Relaxed structures from a DFT study of SiBrI2 adsorbed on Si-terminated TaSi2(10-12)

They can include metastable forms and reference structures, such as a clean host or a free molecule. Learned potentials proposed many of the starting structures, and made any amorphous part.

A slab (BrI2Si61Ta27), relaxed in rev-vdW-DF2 with the first 45 atoms held:
91
Lattice="14.3049 0 0 -4.6427 10.6756 0 0 0 25" pbc="T T F"
Si 10.787 1.638 6
Si 6.519 2.264 6.038
Si -0.298 5.197 6
Si 9.74 5.822 6.038
Si 2.923 8.755 6
Si -1.344 9.381 6.038
Si 13.721 0.529 6.488
Si 2.636 4.087 6.488
Si 5.857 7.646 6.488
Ta 8.317 0.564 6.88
Si 4.068 1.101 6.86
Ta 11.538 4.123 6.88
Si 7.289 4.66 6.86
Ta 0.454 7.681 6.88
Si 10.509 8.218 6.86
Ta 0.257 3.004 7.31
Ta 3.478 6.563 7.31
Ta 6.698 10.121 7.31
Ta 1.67 0.107 7.74
Ta 4.891 3.665 7.74
Ta 8.112 7.224 7.74
Si 9.069 3.049 7.759
Si -2.015 6.607 7.759
Si 1.205 10.166 7.759
Si 12.182 1.921 8.132
Si 1.098 5.48 8.132
Si 4.319 9.038 8.132
Si 6.761 2.045 8.581
Si 2.493 2.671 8.62
Si 9.981 5.604 8.581
Si 5.714 6.229 8.62
Si -1.103 9.162 8.581
Si 8.935 9.788 8.62
Si 9.695 0.936 9.069
Si -1.389 4.494 9.069
Si 1.831 8.053 9.069
Si 0.042 1.508 9.442
Si 3.263 5.067 9.442
Si 6.483 8.625 9.442
Ta 4.291 0.971 9.461
Ta 7.512 4.53 9.461
Ta 10.733 8.088 9.461
Ta 10.536 3.411 9.891
Ta -0.548 6.97 9.891
Ta 2.672 10.528 9.891
Ta 11.95 0.513 10.302
Si 5.073 3.451 10.337
Ta 0.855 4.078 10.295
Si 8.265 6.998 10.312
Ta 4.088 7.627 10.307
Si -2.823 10.553 10.315
Si 8.171 2.341 10.718
Si 11.391 5.885 10.693
Si 0.315 9.447 10.701
Si 2.674 2.437 11.185
Si 12.777 3.08 11.167
Si 1.685 6.639 11.177
Si 4.918 10.196 11.165
Si 5.925 5.997 11.259
Si 9.147 9.576 11.264
Si 5.653 1.379 11.734
Si 8.859 4.919 11.71
Si -2.218 8.475 11.717
Ta 0.282 1.407 12.023
Ta 3.482 4.956 12.017
Ta 6.733 8.518 12.025
Si 10.416 1.909 12.194
Si -0.686 5.476 12.202
Si 2.542 9.013 12.196
Ta 3.322 0.236 12.398
Ta 9.764 7.347 12.392
Ta 6.529 3.801 12.506
Ta 11.132 4.471 12.834
Ta 0.042 8.011 12.832
Si 12.216 0.266 12.943
Ta 7.94 0.889 12.861
Si 1.125 3.803 12.934
Si 4.333 7.325 12.963
Si 4.014 2.681 13.206
Si 7.382 6.263 13.237
Si -3.705 9.778 13.25
Si 4.877 9.67 13.543
Si 12.777 2.657 13.57
Si 8.927 3.311 13.595
Si 1.638 6.163 13.584
Si -2.222 6.868 13.619
Si 0.983 10.368 13.563
Si 7.667 1.182 15.395
I 5.962 3.289 15.514
Br 9.318 1.88 16.808
I 1.851 10.102 16.804

A slab (BrI2Si61Ta27), relaxed in rev-vdW-DF2 with the first 45 atoms held:
91
Lattice="14.3049 0 0 -4.6427 10.6756 0 0 0 25" pbc="T T F"
Si 10.787 1.638 6
Si 6.519 2.264 6.038
Si -0.298 5.197 6
Si 9.74 5.822 6.038
Si 2.923 8.755 6
Si -1.344 9.381 6.038
Si 13.721 0.529 6.488
Si 2.636 4.087 6.488
Si 5.857 7.646 6.488
Ta 8.317 0.564 6.88
Si 4.068 1.101 6.86
Ta 11.538 4.123 6.88
Si 7.289 4.66 6.86
Ta 0.454 7.681 6.88
Si 10.509 8.218 6.86
Ta 0.257 3.004 7.31
Ta 3.478 6.563 7.31
Ta 6.698 10.121 7.31
Ta 1.67 0.107 7.74
Ta 4.891 3.665 7.74
Ta 8.112 7.224 7.74
Si 9.069 3.049 7.759
Si -2.015 6.607 7.759
Si 1.205 10.166 7.759
Si 12.182 1.921 8.132
Si 1.098 5.48 8.132
Si 4.319 9.038 8.132
Si 6.761 2.045 8.581
Si 2.493 2.671 8.62
Si 9.981 5.604 8.581
Si 5.714 6.229 8.62
Si -1.103 9.162 8.581
Si 8.935 9.788 8.62
Si 9.695 0.936 9.069
Si -1.389 4.494 9.069
Si 1.831 8.053 9.069
Si 0.042 1.508 9.442
Si 3.263 5.067 9.442
Si 6.483 8.625 9.442
Ta 4.291 0.971 9.461
Ta 7.512 4.53 9.461
Ta 10.733 8.088 9.461
Ta 10.536 3.411 9.891
Ta -0.548 6.97 9.891
Ta 2.672 10.528 9.891
Ta 11.94 0.519 10.294
Si 5.044 3.441 10.312
Ta 0.869 4.067 10.306
Si 8.261 6.994 10.314
Ta 4.087 7.629 10.301
Si -2.79 10.569 10.337
Si 8.171 2.326 10.691
Si 11.4 5.889 10.702
Si 0.308 9.46 10.719
Si 12.771 3.08 11.177
Si 1.699 6.634 11.161
Si 9.116 9.553 11.18
Si 4.915 10.196 11.166
Si 2.706 2.439 11.268
Si 5.926 6.017 11.263
Si 5.635 1.363 11.709
Si 8.865 4.916 11.717
Si -2.216 8.501 11.735
Ta 0.264 1.397 12.019
Ta 3.512 4.959 12.026
Ta 6.725 8.524 12.023
Si 10.399 1.918 12.202
Si -0.677 5.456 12.2
Si 2.553 9.025 12.196
Ta 6.543 3.788 12.391
Ta 9.762 7.352 12.394
Ta 3.312 0.239 12.507
Ta 7.915 0.914 12.829
Ta 11.127 4.451 12.832
Si 12.213 0.244 12.932
Si 4.352 7.385 12.942
Ta 0.072 8.009 12.858
Si 1.112 3.776 12.96
Si 4.165 2.697 13.249
Si 7.377 6.219 13.25
Si -3.88 9.795 13.204
Si 1.669 6.131 13.545
Si 12.722 2.604 13.585
Si 8.862 3.31 13.62
Si -2.244 6.81 13.562
Si 4.919 9.778 13.57
Si 1.073 10.434 13.594
Si -0.348 8.46 15.351
Br -1.878 10.366 15.366
I -1.603 6.793 16.809
I 1.437 9.3 16.929

A slab (BrI2Si61Ta27), relaxed in rev-vdW-DF2 with the first 45 atoms held:
91
Lattice="14.3049 0 0 -4.6427 10.6756 0 0 0 25" pbc="T T F"
Si 10.787 1.638 6
Si 6.519 2.264 6.038
Si -0.298 5.197 6
Si 9.74 5.822 6.038
Si 2.923 8.755 6
Si -1.344 9.381 6.038
Si 13.721 0.529 6.488
Si 2.636 4.087 6.488
Si 5.857 7.646 6.488
Ta 8.317 0.564 6.88
Si 4.068 1.101 6.86
Ta 11.538 4.123 6.88
Si 7.289 4.66 6.86
Ta 0.454 7.681 6.88
Si 10.509 8.218 6.86
Ta 0.257 3.004 7.31
Ta 3.478 6.563 7.31
Ta 6.698 10.121 7.31
Ta 1.67 0.107 7.74
Ta 4.891 3.665 7.74
Ta 8.112 7.224 7.74
Si 9.069 3.049 7.759
Si -2.015 6.607 7.759
Si 1.205 10.166 7.759
Si 12.182 1.921 8.132
Si 1.098 5.48 8.132
Si 4.319 9.038 8.132
Si 6.761 2.045 8.581
Si 2.493 2.671 8.62
Si 9.981 5.604 8.581
Si 5.714 6.229 8.62
Si -1.103 9.162 8.581
Si 8.935 9.788 8.62
Si 9.695 0.936 9.069
Si -1.389 4.494 9.069
Si 1.831 8.053 9.069
Si 0.042 1.508 9.442
Si 3.263 5.067 9.442
Si 6.483 8.625 9.442
Ta 4.291 0.971 9.461
Ta 7.512 4.53 9.461
Ta 10.733 8.088 9.461
Ta 10.536 3.411 9.891
Ta -0.548 6.97 9.891
Ta 2.672 10.528 9.891
Ta 11.95 0.512 10.302
Si 5.073 3.452 10.337
Ta 0.855 4.078 10.294
Si 8.265 6.999 10.312
Ta 4.089 7.627 10.306
Si -2.824 10.553 10.314
Si 8.171 2.343 10.721
Si 11.391 5.884 10.692
Si 0.314 9.445 10.7
Si 2.672 2.437 11.183
Si 12.777 3.079 11.167
Si 1.685 6.639 11.175
Si 4.919 10.196 11.165
Si 5.925 5.997 11.262
Si 9.147 9.576 11.264
Si 5.652 1.38 11.735
Si 8.858 4.918 11.708
Si -2.219 8.475 11.719
Ta 0.282 1.408 12.022
Ta 3.482 4.956 12.017
Ta 6.733 8.518 12.025
Si 10.415 1.909 12.196
Si -0.687 5.477 12.201
Si 2.545 9.01 12.192
Ta 3.318 0.236 12.396
Ta 9.765 7.347 12.393
Ta 6.53 3.801 12.51
Ta 11.133 4.473 12.831
Ta 0.044 8.011 12.836
Si 12.214 0.268 12.944
Ta 7.937 0.883 12.863
Si 1.124 3.804 12.934
Si 4.335 7.323 12.96
Si 4.011 2.682 13.205
Si 7.388 6.261 13.239
Si -3.707 9.779 13.25
Si 4.878 9.67 13.544
Si 0.981 10.367 13.548
Si 12.779 2.658 13.571
Si 8.928 3.313 13.597
Si 1.641 6.166 13.583
Si -2.221 6.867 13.62
Si 7.674 1.177 15.401
I 5.949 3.282 15.51
Br 2.033 10.32 16.775
I 9.547 2.027 16.869

A slab (BrI2Si61Ta27), relaxed in rev-vdW-DF2 with the first 45 atoms held:
91
Lattice="14.3049 0 0 -4.6427 10.6756 0 0 0 25" pbc="T T F"
Si 10.787 1.638 6
Si 6.519 2.264 6.038
Si -0.298 5.197 6
Si 9.74 5.822 6.038
Si 2.923 8.755 6
Si -1.344 9.381 6.038
Si 13.721 0.529 6.488
Si 2.636 4.087 6.488
Si 5.857 7.646 6.488
Ta 8.317 0.564 6.88
Si 4.068 1.101 6.86
Ta 11.538 4.123 6.88
Si 7.289 4.66 6.86
Ta 0.454 7.681 6.88
Si 10.509 8.218 6.86
Ta 0.257 3.004 7.31
Ta 3.478 6.563 7.31
Ta 6.698 10.121 7.31
Ta 1.67 0.107 7.74
Ta 4.891 3.665 7.74
Ta 8.112 7.224 7.74
Si 9.069 3.049 7.759
Si -2.015 6.607 7.759
Si 1.205 10.166 7.759
Si 12.182 1.921 8.132
Si 1.098 5.48 8.132
Si 4.319 9.038 8.132
Si 6.761 2.045 8.581
Si 2.493 2.671 8.62
Si 9.981 5.604 8.581
Si 5.714 6.229 8.62
Si -1.103 9.162 8.581
Si 8.935 9.788 8.62
Si 9.695 0.936 9.069
Si -1.389 4.494 9.069
Si 1.831 8.053 9.069
Si 0.042 1.508 9.442
Si 3.263 5.067 9.442
Si 6.483 8.625 9.442
Ta 4.291 0.971 9.461
Ta 7.512 4.53 9.461
Ta 10.733 8.088 9.461
Ta 10.536 3.411 9.891
Ta -0.548 6.97 9.891
Ta 2.672 10.528 9.891
Ta 11.948 0.514 10.301
Si 5.049 3.451 10.315
Ta 0.865 4.074 10.291
Si 8.265 7 10.316
Ta 4.089 7.636 10.302
Si -2.819 10.559 10.31
Si 8.179 2.327 10.695
Si 11.398 5.883 10.698
Si 0.316 9.459 10.699
Si 1.71 6.657 11.141
Si 12.776 3.076 11.172
Si 4.914 10.201 11.175
Si 2.702 2.461 11.25
Si 5.922 6.022 11.264
Si 9.143 9.576 11.255
Si 5.655 1.377 11.691
Si 8.871 4.921 11.719
Si -2.202 8.486 11.717
Ta 0.285 1.401 12.023
Ta 3.499 4.967 12.036
Ta 6.729 8.529 12.028
Si 10.404 1.926 12.212
Si -0.668 5.456 12.21
Si 2.543 9.049 12.218
Ta 3.327 0.243 12.381
Ta 6.548 3.795 12.389
Ta 9.773 7.352 12.388
Ta 7.911 0.927 12.837
Ta 11.14 4.465 12.843
Si 12.214 0.257 12.944
Si 1.127 3.768 12.907
Si 4.348 7.391 12.947
Ta 0.082 8.031 12.865
Si 4.16 2.661 13.242
Si 7.368 6.226 13.246
Si -3.718 9.781 13.24
Si 12.755 2.629 13.578
Si 8.867 3.317 13.624
Si 1.64 6.097 13.56
Si -2.227 6.841 13.573
Si 4.9 9.771 13.581
Si 0.999 10.466 13.609
Si 0.331 8.003 15.441
I 0.863 5.501 16.242
I 2.343 9.068 16.562
Br -1.366 8.622 16.824

A slab (BrI2Si61Ta27), relaxed in rev-vdW-DF2 with the first 45 atoms held:
91
Lattice="14.3049 0 0 -4.6427 10.6756 0 0 0 25" pbc="T T F"
Si 10.787 1.638 6
Si 6.519 2.264 6.038
Si -0.298 5.197 6
Si 9.74 5.822 6.038
Si 2.923 8.755 6
Si -1.344 9.381 6.038
Si 13.721 0.529 6.488
Si 2.636 4.087 6.488
Si 5.857 7.646 6.488
Ta 8.317 0.564 6.88
Si 4.068 1.101 6.86
Ta 11.538 4.123 6.88
Si 7.289 4.66 6.86
Ta 0.454 7.681 6.88
Si 10.509 8.218 6.86
Ta 0.257 3.004 7.31
Ta 3.478 6.563 7.31
Ta 6.698 10.121 7.31
Ta 1.67 0.107 7.74
Ta 4.891 3.665 7.74
Ta 8.112 7.224 7.74
Si 9.069 3.049 7.759
Si -2.015 6.607 7.759
Si 1.205 10.166 7.759
Si 12.182 1.921 8.132
Si 1.098 5.48 8.132
Si 4.319 9.038 8.132
Si 6.761 2.045 8.581
Si 2.493 2.671 8.62
Si 9.981 5.604 8.581
Si 5.714 6.229 8.62
Si -1.103 9.162 8.581
Si 8.935 9.788 8.62
Si 9.695 0.936 9.069
Si -1.389 4.494 9.069
Si 1.831 8.053 9.069
Si 0.042 1.508 9.442
Si 3.263 5.067 9.442
Si 6.483 8.625 9.442
Ta 4.291 0.971 9.461
Ta 7.512 4.53 9.461
Ta 10.733 8.088 9.461
Ta 10.536 3.411 9.891
Ta -0.548 6.97 9.891
Ta 2.672 10.528 9.891
Ta 11.951 0.513 10.291
Si 5.039 3.434 10.302
Ta 0.863 4.073 10.3
Si 8.29 7.018 10.334
Ta 4.084 7.635 10.294
Si -2.812 10.56 10.318
Si 8.18 2.317 10.687
Si 11.399 5.88 10.695
Si 0.322 9.437 10.692
Si 12.766 3.09 11.171
Si 5.884 6.002 11.229
Si 1.7 6.642 11.169
Si 4.901 10.205 11.161
Si 2.7 2.457 11.266
Si 9.108 9.557 11.285
Si 5.662 1.347 11.702
Si 8.888 4.892 11.708
Si -2.192 8.433 11.713
Ta 0.27 1.431 12.018
Ta 3.511 4.961 12.029
Ta 6.698 8.541 11.997
Si 10.39 1.931 12.21
Si -0.66 5.468 12.196
Si 2.543 9.038 12.21
Ta 3.358 0.226 12.382
Ta 6.544 3.769 12.35
Ta 9.768 7.341 12.473
Ta 7.915 0.913 12.836
Ta 11.129 4.472 12.841
Ta 0.062 8.028 12.843
Si 12.161 0.267 12.932
Si 1.129 3.823 12.948
Si 4.348 7.397 12.929
Si -3.594 9.898 13.125
Si 4.185 2.663 13.229
Si 7.329 6.246 13.186
Si 12.753 2.637 13.576
Si 8.854 3.313 13.619
Si 1.694 6.2 13.575
Si -2.151 6.816 13.615
Si 4.927 9.79 13.572
Si 1.023 10.43 13.626
I 9.325 8.184 15.339
Si 7.229 6.585 15.527
I 5.315 7.763 16.612
Br 7.795 4.905 16.91
